Relaxed point defects in Ca4Zr3O10 (Pbca)

Each is one defect in a periodic cell, named by the atoms that it adds and removes. Nearby atoms may have rearranged, and its site needn't be the most stable one. Unless it was free, the lattice is the bulk crystal's, which may come from another functional.

O in place of one Ca atom (Ca63O161Zr48, charge +2, atomic moments summing to 1.7 μB), loosely relaxed in r2SCAN:
272
Lattice="0 11.5823 0 -11.2293 5.7911 0 0 0 27.8279" pbc="T T T"
Zr -2.829 2.908 0.005
Zr -0.019 5.796 0.041
Zr -8.451 8.684 0.049
Zr -2.807 8.696 0.025
Zr -5.631 11.593 0.002
Zr -0.006 11.58 0.014
Zr -8.433 14.486 0.026
O -1.127 1.742 0.425
O -7.332 4.647 0.447
O -6.739 7.544 0.44
O -7.34 10.43 0.424
O -1.7 4.621 0.477
O -1.129 7.524 0.477
O -1.691 10.422 0.472
O -6.746 13.317 0.469
O -3.422 2.655 1.993
Ca -5.692 3.196 2.004
Ca -0.097 3.188 1.999
O -10.623 5.561 1.998
O -5.041 5.561 1.979
Ca -8.35 6.083 2.02
Ca -2.762 6.084 2.008
O -9.041 8.443 1.996
O -3.419 8.44 2.003
Ca -5.68 8.987 1.993
Ca -0.072 8.991 2.009
O -10.627 11.327 2.01
O -5.035 11.349 1.993
Ca -8.357 11.889 1.996
Ca -2.756 11.879 2.001
O -9.027 14.252 2.008
O -1.108 1.756 3.564
O -1.712 4.65 3.575
O -7.327 4.654 3.578
O -6.724 7.55 3.563
O -1.099 7.55 3.576
O -7.333 10.445 3.564
O -1.71 10.443 3.568
O -6.72 13.343 3.579
Zr -2.819 2.88 4.014
Zr -5.617 5.783 4.013
Zr -0.004 5.777 4.024
Zr -8.426 8.679 4.03
Zr -2.812 8.674 4.016
Zr -5.62 11.569 4.015
Zr -0.003 11.573 4.018
Zr -8.429 14.466 4.027
O -4.509 4.066 4.43
O -9.54 6.967 4.448
O -3.921 6.957 4.438
O -4.506 9.856 4.438
O -3.924 12.748 4.437
O -10.115 9.862 4.465
O -9.544 12.757 4.454
O -10.12 15.654 4.452
Ca -0.043 2.565 5.818
Ca -8.386 5.461 5.817
Ca -2.779 5.456 5.819
Ca -5.64 8.356 5.821
Ca -0.04 8.355 5.816
Ca -2.778 11.25 5.818
Ca -8.388 11.254 5.819
Ca -5.651 14.145 5.815
O -2.257 3.15 5.985
O -0.572 6.049 5.993
O -6.174 6.053 5.985
O -7.849 8.946 5.988
O -2.253 8.945 5.988
O -6.176 11.839 5.989
O -0.569 11.845 5.988
O -7.858 14.739 5.994
O -5.051 3.152 7.921
O -3.364 6.049 7.927
O -8.974 6.054 7.922
O -10.661 8.945 7.92
O -5.044 8.949 7.925
O -8.976 11.835 7.926
O -3.361 11.837 7.928
O -10.669 14.733 7.919
Ca -2.841 2.562 8.08
Ca -5.576 5.457 8.078
Ca -8.445 8.359 8.081
Ca -2.831 8.356 8.083
Ca -11.19 11.255 8.079
Ca -5.575 11.253 8.081
Ca -8.453 14.146 8.082
Ca -11.188 17.041 8.076
O -1.097 1.164 9.473
O -7.306 4.061 9.473
O -1.691 4.06 9.464
O -6.712 6.958 9.474
O -1.099 6.953 9.475
O -7.305 9.847 9.485
O -1.692 9.853 9.481
O -6.72 12.749 9.469
Zr -8.41 5.782 9.883
Zr -2.798 5.781 9.888
Zr -11.221 8.679 9.875
Zr -5.599 8.676 9.887
Zr -8.414 11.571 9.89
Zr -2.797 11.573 9.891
Zr -11.222 14.466 9.885
Zr -5.613 14.464 9.885
O -4.5 4.643 10.347
O -9.522 7.544 10.344
O -3.895 7.545 10.35
O -10.119 10.436 10.348
O -9.517 13.335 10.345
O -3.906 13.333 10.34
O -10.114 16.229 10.332
O -4.496 10.438 10.359
O -0.616 2.658 11.917
Ca -2.896 3.202 11.876
O -2.192 5.54 11.919
O -7.811 5.565 11.913
Ca -11.138 6.089 11.868
Ca -5.54 6.093 11.896
O -6.187 8.456 11.918
O -0.595 8.462 11.908
Ca -8.459 8.988 11.885
Ca -2.861 9.005 11.897
O -7.807 11.349 11.916
O -2.189 11.371 11.928
Ca -11.15 11.898 11.891
Ca -5.53 11.888 11.908
O -6.199 14.247 11.919
Ca -8.475 14.783 11.895
O -9.522 7.557 13.446
O -10.105 16.238 13.442
O -4.495 4.656 13.472
O -3.889 7.554 13.478
O -10.119 10.452 13.466
O -4.479 10.461 13.494
O -9.519 13.338 13.464
O -3.892 13.356 13.48
Zr 0 2.91 13.844
Zr -5.607 2.91 13.903
Zr -8.417 5.808 13.892
Zr -2.794 5.802 13.893
Zr -5.584 8.708 13.889
Zr -8.405 11.596 13.892
Zr -2.774 11.62 13.911
Zr -11.214 14.508 13.882
O -1.128 7.006 14.349
O -1.102 1.223 14.439
O -7.285 4.097 14.367
O -1.633 4.112 14.416
O -6.732 6.997 14.37
O -7.264 9.888 14.357
O -1.654 9.901 14.379
O -6.73 12.777 14.369
Ca -0.053 5.568 15.789
Ca -8.242 8.379 15.823
Ca -2.756 2.644 15.877
O -5.017 3.143 15.919
Ca -5.665 5.498 15.855
O -3.379 6.004 15.919
O -9.028 6.062 15.9
Ca -2.719 8.401 15.851
O -4.998 8.933 15.913
O -10.535 8.964 15.889
Ca -5.645 11.305 15.852
Ca -0.068 11.267 15.904
O -9.012 11.817 15.908
O -3.363 11.868 15.936
Ca -8.339 14.19 15.857
O -10.614 14.709 15.887
O -7.316 4.027 17.482
O -6.692 6.923 17.477
O -1.077 6.906 17.469
O -7.32 9.792 17.5
O -1.686 9.847 17.47
O -6.691 12.697 17.483
O -1.654 3.973 17.58
O -1.04 1.173 17.651
Zr -11.102 8.703 17.737
Zr -5.605 2.908 17.941
Zr -8.398 5.792 17.896
Zr -2.801 5.799 17.931
Zr -5.567 8.692 17.92
Zr -8.397 11.605 17.907
Zr -11.225 14.48 17.89
Zr -2.807 11.611 17.951
O -10.085 16.174 18.298
O -4.467 4.595 18.402
O -9.553 7.491 18.398
O -3.896 7.501 18.382
O -4.467 10.403 18.385
O -9.542 13.275 18.354
O -3.914 13.312 18.406
O -10.078 10.338 18.455
Ca -8.326 9.034 19.602
Ca -11.21 5.983 19.72
Ca -0.025 6.146 19.671
Ca -8.412 14.799 19.721
Ca -2.763 3.251 19.761
Ca -5.669 6.111 19.753
Ca -2.757 9.041 19.75
Ca -5.639 11.911 19.751
O -7.9 5.535 19.898
O -2.204 5.515 19.902
O -6.172 8.426 19.896
O -0.544 8.464 19.875
O -7.851 11.309 19.893
O -2.219 11.35 19.921
O -6.207 14.215 19.904
O -0.336 2.576 20.34
O -10.923 8.828 21.461
O -9.605 8.419 21.558
O -3.377 2.65 21.826
O -5.048 5.524 21.836
O -3.332 8.426 21.845
O -5.045 11.304 21.844
O -9.034 14.18 21.842
O -10.699 17.029 21.844
O -10.678 11.745 21.862
Ca -5.599 3.2 22.03
Ca -8.498 5.977 22.04
Ca -2.845 6.134 22
Ca -0.007 8.936 22.042
Ca -5.569 8.989 22.011
Ca -8.379 11.94 21.999
Ca -2.849 11.922 22.025
O -6.946 7.44 23.131
O -7.329 10.286 23.231
O -7.317 4.533 23.334
O -6.8 13.228 23.335
O -1.725 10.401 23.402
O -1.227 1.64 23.487
O -1.808 4.734 23.519
O -1.13 7.508 23.498
Zr -2.784 2.934 23.777
Zr -5.665 5.788 23.793
Zr -2.821 8.698 23.838
Zr -5.631 11.562 23.815
Zr -0.042 11.59 23.802
Zr -0.04 5.723 23.903
Zr -8.447 14.437 23.892
Zr -8.428 8.692 23.961
O -4.574 4.044 24.24
O -9.539 6.936 24.192
O -4.012 6.968 24.248
O -3.989 12.744 24.247
O -4.561 9.799 24.272
O -10.077 9.873 24.342
O -9.555 12.716 24.331
O -10.123 15.608 24.27
O -2.251 3.139 25.829
Ca -2.91 5.5 25.808
O -6.282 6.068 25.796
O -7.783 8.908 25.806
O -2.243 8.94 25.849
Ca -2.872 11.323 25.84
O -6.255 11.795 25.821
O -0.58 11.792 25.838
Ca -11.197 14.175 25.847
Ca -5.514 14.163 25.84
O -7.804 14.706 25.842
Ca -8.548 5.471 25.871
O -0.618 6.028 25.867
Ca -11.225 8.374 25.879
Ca -5.482 8.382 25.934
Ca -8.532 11.311 25.939
O -9.559 6.982 27.347
O -4.514 4.08 27.362
O -3.957 6.98 27.352
O -10.113 9.861 27.367
O -4.497 9.871 27.411
O -9.563 12.762 27.42
O -3.955 12.766 27.354
O -10.112 15.651 27.367
Zr -5.639 5.793 27.815

O in place of one Ca atom (Ca63O161Zr48, charge -2), loosely relaxed in r2SCAN:
272
Lattice="0 11.5823 0 -11.2293 5.7911 0 0 0 27.8279" pbc="T T T"
Zr -2.8 2.87 0.021
Zr -5.603 5.766 0.026
Zr -8.421 8.666 0.001
Zr -11.215 11.566 0.007
Zr -5.616 11.555 0.016
Zr -8.412 14.462 0.021
Zr -11.218 17.34 0.002
O -1.127 1.672 0.493
O -7.276 4.572 0.533
O -1.674 4.586 0.48
O -6.752 7.47 0.5
O -1.132 7.48 0.472
O -7.29 10.365 0.505
O -1.677 10.378 0.484
O -6.74 13.266 0.507
O -3.409 2.626 2.032
Ca -5.675 3.179 1.971
Ca -0.061 3.177 1.959
O -10.614 5.525 2.02
O -4.992 5.536 2.038
Ca -8.346 6.079 1.977
Ca -2.729 6.086 1.953
O -9.031 8.426 2.023
O -3.406 8.442 2.018
Ca -5.682 8.966 1.962
Ca -0.069 8.965 1.952
O -10.625 11.326 2.021
O -5.005 11.321 2.024
Ca -8.355 11.871 1.961
Ca -2.735 11.861 1.964
O -9.029 14.224 2.029
O -1.08 1.767 3.589
O -7.329 4.662 3.6
O -1.72 4.663 3.585
O -6.7 7.556 3.589
O -1.086 7.557 3.581
O -7.332 10.453 3.588
O -1.714 10.453 3.586
O -6.699 13.35 3.593
Zr -2.803 2.873 4.022
Zr -5.608 5.77 4.025
Zr 0 5.77 4.019
Zr -8.422 8.667 4.015
Zr -2.807 8.667 4.017
Zr -5.612 11.562 4.02
Zr -8.422 14.457 4.023
Zr -11.222 17.352 4.015
O -4.485 4.074 4.491
O -9.541 6.969 4.48
O -3.929 6.976 4.486
O -10.104 9.866 4.477
O -4.486 9.868 4.483
O -9.547 12.762 4.483
O -3.931 12.763 4.488
O -10.1 15.658 4.489
Ca -0.029 2.547 5.813
Ca -8.387 5.445 5.819
Ca -2.774 5.445 5.815
Ca -5.65 8.344 5.814
Ca -0.032 8.341 5.818
Ca -8.39 11.236 5.816
Ca -2.771 11.238 5.816
Ca -5.648 14.13 5.819
O -2.228 3.149 6
O -6.186 6.049 6.003
O -0.574 6.046 5.996
O -7.853 8.939 5.997
O -2.231 8.944 5.997
O -6.189 11.833 5.998
O -0.569 11.834 5.996
O -7.849 14.73 6.003
O -5.048 3.144 7.923
O -8.992 6.032 7.926
O -3.376 6.039 7.918
O -10.656 8.936 7.915
O -5.051 8.934 7.918
O -8.992 11.835 7.921
O -3.377 11.827 7.921
O -10.662 14.727 7.926
Ca -2.84 2.546 8.078
Ca -5.585 5.445 8.082
Ca -8.453 8.335 8.078
Ca -2.843 8.34 8.077
Ca -11.199 11.235 8.079
Ca -5.584 11.235 8.08
Ca -8.454 14.133 8.082
Ca -11.2 17.026 8.079
O -1.118 1.165 9.445
O -1.69 4.061 9.441
O -7.309 9.851 9.448
O -7.308 4.059 9.457
O -6.73 6.951 9.457
O -1.113 6.955 9.457
O -1.696 9.846 9.456
O -6.728 12.745 9.454
Zr -0.001 2.872 9.881
Zr -8.425 5.769 9.892
Zr -2.806 5.768 9.882
Zr -5.618 8.664 9.884
Zr -0.002 8.667 9.892
Zr -8.422 11.561 9.885
Zr -2.808 11.561 9.887
Zr -5.616 14.457 9.889
O -4.517 4.647 10.337
O -9.516 7.545 10.335
O -3.905 7.543 10.331
O -10.132 10.439 10.331
O -4.52 10.437 10.333
O -9.521 13.334 10.344
O -3.905 13.333 10.341
O -10.135 16.23 10.349
O -0.606 2.647 11.886
Ca -2.874 3.186 11.926
O -7.818 5.532 11.906
O -2.198 5.542 11.892
Ca -11.167 6.085 11.937
Ca -5.548 6.082 11.917
O -6.232 8.434 11.892
O -0.607 8.438 11.909
Ca -8.496 8.983 11.92
Ca -2.88 8.98 11.911
O -7.82 11.337 11.9
O -2.204 11.326 11.897
Ca -11.159 11.876 11.91
Ca -5.55 11.875 11.915
O -6.227 14.225 11.9
Ca -8.494 14.766 11.927
O -4.493 4.6 13.423
O -9.546 7.499 13.425
O -3.941 7.499 13.403
O -10.11 10.405 13.415
O -4.495 10.396 13.413
O -9.548 13.3 13.444
O -3.937 13.291 13.425
O -10.117 16.194 13.453
Zr 0 2.891 13.892
Zr -8.422 5.782 13.902
Zr -2.814 5.786 13.885
Zr -5.619 8.678 13.888
Zr -0.008 8.671 13.91
Zr -8.426 11.571 13.9
Zr -2.818 11.569 13.896
Zr -5.619 14.466 13.898
O -1.113 1.142 14.302
O -7.315 4.039 14.346
O -1.708 4.038 14.323
O -6.727 6.937 14.344
O -7.325 9.827 14.329
O -6.729 12.725 14.34
O -1.116 6.936 14.35
O -1.703 9.834 14.353
O -3.442 6.044 15.848
O -10.619 8.929 15.85
Ca -2.738 2.587 15.887
O -5.019 3.114 15.883
Ca -5.7 5.475 15.912
Ca -0.072 5.481 15.903
O -9.022 6.013 15.891
Ca -8.363 8.377 15.894
Ca -2.751 8.393 15.919
O -5.015 8.939 15.858
Ca -5.689 11.284 15.903
Ca -0.071 11.274 15.856
O -9.024 11.821 15.889
O -3.424 11.825 15.876
Ca -8.364 14.171 15.896
O -10.639 14.714 15.902
O -1.118 1.143 17.351
O -1.702 4.074 17.421
O -7.326 9.841 17.434
O -7.343 4.021 17.462
O -6.728 6.945 17.451
O -1.106 6.93 17.465
O -1.704 9.845 17.46
O -6.718 12.73 17.463
Zr -5.611 2.909 17.92
Zr -0.014 2.886 17.916
Zr -8.428 5.803 17.925
Zr -2.848 5.801 17.867
Zr -5.616 8.709 17.889
Zr -0.01 8.714 17.941
Zr -8.43 11.598 17.923
Zr -2.793 11.613 17.907
O -4.588 4.686 18.235
O -3.89 7.579 18.244
O -9.515 7.527 18.31
O -10.121 10.421 18.313
O -4.516 10.451 18.275
O -9.538 13.318 18.34
O -3.889 13.353 18.334
O -10.124 16.212 18.385
Ca -0.141 6.08 19.648
Ca -5.609 6.147 19.748
Ca -8.398 9.012 19.734
Ca -5.604 11.912 19.716
Ca -8.374 14.822 19.72
Ca -0.047 0.361 19.815
O -0.616 2.562 19.755
Ca -2.714 3.241 19.809
O -2.419 5.579 19.839
Ca -2.818 9.025 19.757
O -7.824 5.537 19.88
O -0.611 8.426 19.881
O -6.113 8.457 19.854
O -7.824 11.318 19.875
O -2.29 11.346 19.892
O -6.153 14.222 19.898
O -0.301 5.267 21.769
O -8.548 8.358 21.818
O -10.486 12.147 21.793
O -10.64 17.007 21.836
O -3.405 2.667 21.869
O -5.091 5.566 21.876
O -3.415 8.396 21.858
O -5.113 11.335 21.855
O -8.838 14.292 21.864
Ca -5.6 3.247 22.049
Ca -8.445 6.062 22.011
Ca -2.789 6.087 22.041
Ca -5.683 8.99 22.031
Ca -2.865 11.939 22.036
Ca -8.217 12.001 21.99
Ca -11.124 14.64 22.02
O -1.72 10.402 23.377
O -6.724 13.314 23.431
O -1.22 1.627 23.477
O -7.334 4.67 23.49
O -1.132 7.532 23.492
O -7.333 10.461 23.466
O -6.646 7.579 23.628
O -1.889 4.76 23.736
Zr -2.757 2.934 23.808
Zr -0.02 5.739 23.814
Zr -8.465 8.709 23.773
Zr -2.818 8.687 23.822
Zr -0.017 11.587 23.757
Zr -5.598 5.802 23.873
Zr -5.599 11.585 23.874
Zr -8.424 14.492 23.886
O -9.55 6.956 24.232
O -4.562 4.003 24.287
O -3.91 6.94 24.333
O -4.521 9.839 24.289
O -10.06 9.929 24.343
O -3.944 12.744 24.303
O -9.557 12.786 24.345
O -10.122 15.624 24.297
Ca -8.49 5.509 25.799
Ca -2.826 5.469 25.833
Ca -11.158 8.364 25.795
Ca -5.595 8.366 25.799
Ca -8.51 11.267 25.808
Ca -2.824 11.321 25.816
O -0.544 11.78 25.848
Ca -11.179 14.161 25.806
Ca -5.515 14.164 25.849
O -2.217 3.053 25.886
O -6.21 5.99 25.901
O -0.551 6.022 25.855
O -7.851 8.907 25.867
O -2.222 8.95 25.855
O -6.23 11.816 25.875
O -7.789 14.731 25.884
O -4.515 3.999 27.448
O -9.516 6.905 27.404
O -3.894 6.902 27.441
O -10.153 9.783 27.432
O -4.537 9.792 27.423
O -3.905 12.688 27.426
O -10.128 15.578 27.424
O -9.491 12.683 27.453
Zr -2.818 8.672 27.82

O in place of one Ca atom (Ca63O161Zr48, charge -4), loosely relaxed in r2SCAN:
272
Lattice="0 11.5823 0 -11.2293 5.7911 0 0 0 27.8279" pbc="T T T"
Zr -5.598 5.771 0.009
Zr -2.847 8.68 -0.003
O -1.138 1.671 0.447
O -7.272 4.556 0.539
O -1.695 4.581 0.474
O -6.761 7.456 0.504
O -1.161 7.467 0.49
O -7.296 10.363 0.492
O -1.685 10.363 0.526
O -6.766 13.252 0.509
Ca -5.687 3.18 1.933
Ca -0.045 3.19 1.901
Ca -8.355 6.077 1.939
Ca -2.731 6.092 1.923
Ca -5.696 8.988 1.927
Ca -0.073 8.954 1.925
Ca -8.377 11.874 1.913
Ca -2.736 11.879 1.945
O -3.408 2.64 2.01
O -10.626 5.532 2.02
O -4.996 5.532 2.039
O -9.023 8.402 2.048
O -3.431 8.441 2.038
O -5.01 11.349 2.022
O -10.65 11.367 2.04
O -9.029 14.233 2.029
O -1.082 1.785 3.575
O -7.343 4.687 3.604
O -1.737 4.689 3.596
O -6.688 7.581 3.603
O -1.089 7.586 3.601
O -7.344 10.474 3.583
O -1.732 10.479 3.601
O -6.696 13.377 3.599
Zr -2.805 2.89 4
Zr -5.612 5.782 4.013
Zr -0.005 5.782 4.011
Zr -8.425 8.674 4.008
Zr -2.817 8.679 4.014
Zr -5.62 11.577 4.005
Zr 0.001 11.573 4.004
Zr -8.429 14.467 4.01
O -4.481 4.095 4.497
O -9.558 6.994 4.509
O -3.942 6.997 4.511
O -10.096 9.894 4.497
O -4.489 9.895 4.497
O -9.561 12.79 4.506
O -3.939 12.786 4.48
O -10.098 15.683 4.499
Ca -0.031 2.559 5.803
Ca -8.389 5.453 5.807
Ca -2.778 5.452 5.809
Ca -5.651 8.351 5.806
Ca -0.042 8.354 5.805
Ca -8.394 11.246 5.806
Ca -2.779 11.252 5.8
Ca -5.651 14.144 5.801
O -2.231 3.155 5.99
O -6.192 6.055 6.003
O -0.587 6.063 6.006
O -7.844 8.958 6.003
O -2.237 8.962 6.004
O -6.196 11.853 5.995
O -0.582 11.852 5.994
O -7.847 14.744 6.001
O -5.049 3.143 7.918
O -8.996 6.041 7.92
O -3.385 6.04 7.923
O -10.659 8.941 7.917
O -5.052 8.935 7.923
O -8.99 11.826 7.927
O -3.387 11.833 7.915
O -10.659 14.726 7.92
Ca -2.841 2.549 8.064
Ca -5.59 5.445 8.072
Ca -8.453 8.342 8.071
Ca -2.841 8.339 8.07
Ca -11.202 11.239 8.072
Ca -5.593 11.236 8.067
Ca -8.454 14.128 8.068
Ca -11.203 17.025 8.064
O -1.122 1.171 9.428
O -7.308 4.063 9.435
O -1.694 4.064 9.435
O -6.732 6.958 9.448
O -1.12 6.958 9.447
O -1.692 9.855 9.438
O -7.314 9.85 9.46
O -6.73 12.743 9.45
Zr -0.004 2.875 9.88
Zr -8.424 5.769 9.884
Zr -2.81 5.77 9.887
Zr -5.617 8.667 9.888
Zr -0.002 8.666 9.887
Zr -8.427 11.565 9.895
Zr -2.81 11.562 9.878
Zr -5.619 14.457 9.883
O -4.524 4.648 10.335
O -9.52 7.547 10.328
O -3.905 7.547 10.341
O -10.139 10.442 10.338
O -4.523 10.444 10.325
O -9.515 13.341 10.339
O -3.905 13.34 10.33
O -10.136 16.233 10.336
O -0.61 2.641 11.887
Ca -2.879 3.184 11.929
O -7.811 5.537 11.89
O -2.208 5.528 11.892
Ca -11.159 6.081 11.932
Ca -5.545 6.087 11.925
O -6.232 8.435 11.895
O -0.606 8.434 11.887
Ca -8.498 8.983 11.915
Ca -2.869 8.98 11.939
O -7.819 11.33 11.909
O -2.199 11.338 11.882
Ca -11.174 11.872 11.941
Ca -5.55 11.874 11.917
O -6.24 14.221 11.889
Ca -8.503 14.772 11.944
O -4.502 4.594 13.419
O -9.551 7.488 13.398
O -3.944 7.478 13.41
O -10.101 10.382 13.409
O -4.484 10.379 13.381
O -9.556 13.278 13.436
O -3.955 13.281 13.399
O -10.106 16.181 13.424
Zr -8.414 5.782 13.898
Zr -2.822 5.771 13.906
Zr -11.226 8.662 13.896
Zr -5.607 8.681 13.892
Zr -0.005 8.676 13.908
Zr -8.436 11.564 13.917
Zr -2.813 11.573 13.887
Zr -5.642 14.462 13.893
O -1.098 1.12 14.315
O -7.352 4.009 14.31
O -1.705 4.017 14.311
O -6.709 6.925 14.33
O -1.105 6.91 14.298
O -1.734 9.803 14.295
O -7.307 9.826 14.353
O -6.735 12.714 14.35
O -3.46 11.845 15.831
Ca -2.766 2.621 15.908
O -5.027 3.15 15.851
Ca -5.643 5.499 15.933
Ca -0.12 5.486 15.905
O -9.013 6.046 15.858
O -3.375 5.997 15.885
Ca -2.697 8.346 15.928
Ca -8.338 8.39 15.927
O -10.591 8.946 15.851
O -4.974 8.92 15.853
Ca -0.049 11.221 15.927
Ca -5.732 11.282 15.942
O -9.051 11.784 15.902
Ca -8.412 14.165 15.948
O -10.677 14.706 15.87
O -1.112 1.151 17.366
O -7.306 4.058 17.41
O -1.635 4.089 17.38
O -6.704 6.959 17.446
O -1.161 7.013 17.38
O -1.702 9.895 17.39
O -7.297 9.868 17.456
O -6.744 12.744 17.479
Zr -2.82 11.597 17.831
Zr -5.615 2.917 17.885
Zr -8.44 5.793 17.901
Zr -11.214 8.637 17.876
Zr -5.588 8.702 17.876
Zr -2.739 5.791 17.993
Zr -0.036 8.65 18.004
Zr -8.501 11.607 17.973
O -4.529 10.472 18.243
O -9.456 13.431 18.218
O -3.885 13.381 18.167
O -10.146 16.268 18.202
O -4.524 4.676 18.252
O -3.855 7.545 18.328
O -9.467 7.557 18.271
O -10.106 10.365 18.443
Ca -5.643 6.153 19.714
Ca -8.327 9.005 19.745
Ca -5.64 11.907 19.742
Ca -8.332 14.793 19.713
Ca -0.134 0.201 19.767
O -0.589 2.606 19.779
Ca -2.81 3.079 19.755
O -7.842 5.487 19.838
O -6.033 8.504 19.83
Ca -2.892 9.146 19.799
O -2.284 5.362 19.925
O -0.645 8.913 19.857
O -7.852 11.38 19.893
O -2.418 11.493 19.854
O -6.087 14.249 19.875
Ca -0.053 4.771 20.493
O -8.206 8.15 21.725
O -3.446 2.638 21.839
O -5.116 5.643 21.845
O -5.096 11.285 21.84
O -11.03 12.312 21.785
O -8.817 14.369 21.847
O -10.69 17.036 21.809
O -3.387 8.435 21.87
Ca -8.467 5.978 21.999
Ca -2.826 6.182 22.001
Ca -8.572 11.973 21.982
Ca -11.169 14.541 22.011
Ca -5.611 3.299 22.055
Ca -5.769 8.929 22.062
Ca -2.887 11.935 22.068
O -9.895 10.12 22.284
O -1.249 1.622 23.444
O -1.749 4.73 23.413
O -1.756 10.445 23.434
O -7.307 4.679 23.507
O -7.352 10.48 23.472
O -6.68 13.381 23.466
Zr -8.704 8.878 23.563
Zr -0.022 0.017 23.727
O -6.643 7.613 23.725
O -1.138 7.592 23.717
Zr -11.13 11.442 23.668
Zr -2.746 2.954 23.754
Zr -2.819 8.708 23.849
Zr -5.639 11.599 23.812
Zr -5.618 5.885 23.857
Zr -8.415 14.5 23.861
O -9.582 7.009 24.126
O -4.496 4.068 24.24
O -9.497 12.744 24.228
O -3.89 6.944 24.303
O -4.526 9.886 24.325
O -3.958 12.777 24.26
O -10.1 15.654 24.288
O -10.127 9.937 24.725
Ca -8.477 5.604 25.698
Ca -0.014 8.338 25.713
Ca -5.717 8.449 25.75
Ca -2.84 11.347 25.737
O -2.227 3.134 25.833
Ca -2.788 5.522 25.761
Ca -8.501 11.255 25.804
O -0.544 11.772 25.841
Ca -5.517 14.193 25.754
O -6.194 5.986 25.905
O -0.538 6.011 25.855
Ca -11.163 8.351 25.898
O -7.949 8.908 25.872
O -2.261 9.007 25.9
O -6.214 11.818 25.862
O -7.804 14.75 25.877
O -4.554 3.968 27.444
O -9.515 6.865 27.417
O -3.896 12.681 27.402
O -3.855 6.855 27.465
O -4.595 9.757 27.484
O -9.479 12.659 27.464
O -10.186 15.524 27.452
O -10.209 9.732 27.608
Zr -2.816 2.885 27.811
Zr -0.005 5.78 27.797
Zr -8.432 8.662 27.807
Zr -0.003 11.518 27.808
Zr -5.621 11.571 27.819
Zr -8.427 14.475 27.818
